Relaxed point defects in InBi3S6 (P21/m)

Each is one defect in a periodic cell, named by the atoms that it adds and removes. Nearby atoms may have rearranged, and its site needn't be the most stable one. Unless it was free, the lattice is the bulk crystal's, which may come from another functional.

One In vacancy (Bi18In5S36, net moment 1 μB), relaxed in r2SCAN+rVV10:
59
Lattice="0.2712 0 -10.3973 0 -11.7819 0 -11.732 -11.7819 -10.2224" pbc="T T T"
S -9.003 -18.632 -18.415
Bi -11.176 -22.524 -17.194
Bi -11.343 -18.582 -17.176
Bi -11.302 -14.687 -17.164
S -10.051 -16.637 -15.864
S -9.943 -12.745 -15.888
S -10.059 -20.528 -15.677
Bi -7.353 -10.82 -15.211
Bi -7.472 -18.702 -15.011
Bi -7.394 -14.686 -15.049
S -4.943 -10.949 -14.069
S -5.064 -6.637 -13.869
S -5.084 -14.855 -13.759
S -8.177 -16.694 -13.263
S -7.951 -12.673 -13.336
S -7.727 -8.936 -13.288
In -5.198 -8.834 -12.673
S -2.203 -4.81 -12.465
S -2.441 -8.756 -12.328
In -5.765 -12.984 -12.052
In -6.068 -16.708 -11.88
S -11.227 -22.459 -11.58
S -11.212 -18.617 -11.553
S -11.126 -14.674 -11.547
Bi -1.651 -10.786 -10.66
Bi -1.753 -2.828 -10.721
Bi -1.637 -6.661 -10.642
S -7.178 -14.616 -10.505
S -7.271 -18.589 -10.448
S -5.132 -9.454 -10.252
S -4.101 -13.025 -10.178
S -6.403 -10.977 -10.142
S -4.363 -5.001 -10.036
Bi -9.688 -16.708 -9.884
Bi -9.769 -20.536 -9.831
Bi -9.781 -12.811 -9.84
S -0.239 -8.8 -8.983
S -0.23 -4.872 -8.985
S -0.227 -0.893 -8.988
In -5.444 -14.668 -8.662
In -5.815 -6.704 -8.458
S -9.235 -14.717 -8.09
S -9.095 -10.731 -8.141
S -3.451 -10.859 -7.489
S -3.412 -6.951 -7.493
S -3.211 -14.786 -7.363
S -6.296 -16.593 -6.76
S -6.297 -12.989 -6.572
S -6.39 -8.636 -6.591
Bi -3.91 -8.966 -5.819
Bi -3.839 -12.744 -5.714
Bi -3.839 -4.977 -5.672
S -1.362 -10.793 -4.76
S -1.5 -6.733 -4.712
S -1.344 -2.878 -4.673
Bi -0.293 -8.787 -3.418
Bi -0.097 -4.842 -3.359
Bi -0.017 -0.933 -3.353
S -2.371 -12.686 -2.122
